Relaxed surfaces of MnNi2Pt3 (Cmmm)

Miller indices refer to the conventional cell with roughly a = 3.9 Å, b = 11.6 Å, c = 3.6 Å. A slab's termination, or an adsorbate's site, needn't be the most stable one. Unless it was free, the lattice is the bulk crystal's, which may come from another functional.

A (131) slab (5 Mn, 10 Ni and 15 Pt atoms, net moment 35.1 μB), relaxed in r2SCAN:
30
Lattice="5.3189 0 0 1.1178 7.0244 0 0 0 23.067" pbc="T T F"
Mn 4.181 2.484 7.072
Ni 0.306 0.105 7.214
Pt 2.906 0.092 7.178
Pt 1.493 2.464 7.175
Ni 2.779 4.85 7.226
Pt 5.429 4.836 7.219
Mn 1.705 1.004 9.339
Pt 4.361 1.014 9.349
Ni 5.615 3.324 9.334
Ni 4.219 5.69 9.347
Pt 2.97 3.364 9.37
Pt 1.547 5.663 9.363
Ni 3.078 1.834 11.523
Pt 4.346 4.15 11.51
Ni 1.688 4.179 11.544
Pt 2.942 6.519 11.533
Mn 5.601 6.519 11.533
Pt 0.42 1.863 11.557
Ni 0.547 0.323 13.72
Pt 3.219 0.35 13.704
Pt 1.796 2.649 13.697
Ni 4.47 2.688 13.733
Mn 3.061 5.009 13.728
Pt 5.724 4.999 13.718
Ni 1.987 1.163 15.841
Pt 4.656 1.177 15.848
Pt 3.273 3.549 15.892
Pt 1.86 5.92 15.889
Ni 4.46 5.908 15.853
Mn 0.586 3.529 15.995

A (010) slab (2 Mn, 4 Ni and 6 Pt atoms, net moment 13.8 μB), relaxed in r2SCAN:
12
Lattice="3.6597 0 0 0 3.8596 0 0 0 23.989" pbc="T T F"
Pt 1.83 0 7.187
Ni 0 1.93 7.253
Mn 0 0 9.089
Pt 1.83 1.93 9.102
Ni 0 1.93 11.028
Pt 1.83 0 11.062
Pt 1.83 1.93 12.927
Ni 0 0 12.961
Pt 1.83 0 14.887
Mn 0 1.93 14.9
Ni 0 0 16.736
Pt 1.83 1.93 16.802

A (151) slab (6 Mn, 12 Ni and 18 Pt atoms, net moment 42 μB), relaxed in r2SCAN:
36
Lattice="5.3189 0 0 -1.6829 8.8064 0 0 0 24.2168" pbc="T T F"
Pt 4.043 5.348 7.244
Ni 1.369 5.397 7.309
Mn -0.033 7.64 7.686
Pt 2.596 7.607 7.775
Ni 0.293 1.055 8.395
Pt 2.923 1.051 8.391
Pt 1.557 3.277 8.826
Ni 4.255 3.285 8.897
Pt 0.136 5.562 9.514
Mn 2.796 5.597 9.497
Pt -1.235 7.883 10.108
Ni 1.403 7.857 10.073
Ni 1.701 1.343 10.644
Pt 4.352 1.325 10.656
Mn 0.32 3.575 11.214
Pt 2.966 3.61 11.234
Pt 1.534 5.884 11.844
Ni 4.194 5.879 11.814
Pt 0.149 8.116 12.373
Ni 2.807 8.121 12.403
Pt 0.4 1.583 12.982
Mn 3.046 1.618 13.003
Ni 1.665 3.851 13.572
Pt 4.333 3.868 13.561
Ni 0.28 6.143 14.143
Pt 2.918 6.117 14.109
Mn -1.113 8.403 14.72
Pt 1.547 8.438 14.703
Ni 4.43 1.909 15.32
Pt 1.809 1.917 15.391
Pt 0.443 4.142 15.826
Ni 3.072 4.139 15.822
Pt -0.913 6.393 16.441
Mn 1.716 6.36 16.531
Ni 0.314 8.603 16.908
Pt 2.959 8.652 16.973

A (130) slab (8 Mn, 16 Ni and 24 Pt atoms, net moment 55.3 μB), relaxed in r2SCAN:
48
Lattice="7.3195 0 0 0 8.1848 0 0 0 25.205" pbc="T T F"
Mn 0 5.445 7.243
Ni 0 0.094 7.388
Ni 0 2.726 7.423
Pt 1.857 1.397 8.509
Pt 5.463 1.397 8.509
Pt 1.86 4.098 8.542
Pt 5.46 4.098 8.542
Pt 1.818 6.826 8.498
Pt 5.502 6.826 8.498
Ni 0 2.756 9.804
Ni 3.66 5.477 9.835
Mn 3.66 8.18 9.831
Mn 0 0.016 9.892
Ni 3.66 2.755 9.883
Ni 0 5.48 9.863
Pt 1.849 4.124 11.229
Pt 5.471 4.124 11.229
Pt 1.865 1.373 11.254
Pt 5.454 1.373 11.254
Pt 1.853 6.804 11.272
Pt 5.466 6.804 11.272
Ni 0 0.017 12.582
Ni 3.66 0.004 12.605
Mn 0 2.728 12.571
Mn 3.66 2.742 12.634
Ni 0 5.466 12.6
Ni 3.66 5.454 12.623
Pt 1.806 6.852 13.933
Pt 5.513 6.852 13.933
Pt 1.811 1.347 13.976
Pt 5.508 1.347 13.976
Pt 1.795 4.098 13.951
Pt 5.525 4.098 13.951
Ni 0 2.715 15.322
Mn 3.66 5.455 15.313
Ni 3.66 8.176 15.342
Ni 3.66 2.715 15.401
Mn 0 5.475 15.374
Ni 0 8.179 15.37
Pt 1.8 1.372 16.663
Pt 5.52 1.372 16.663
Pt 1.803 4.073 16.696
Pt 5.516 4.073 16.696
Pt 1.842 6.829 16.707
Pt 5.478 6.829 16.707
Ni 3.66 2.745 17.782
Ni 3.66 5.377 17.817
Mn 3.66 0.026 17.962
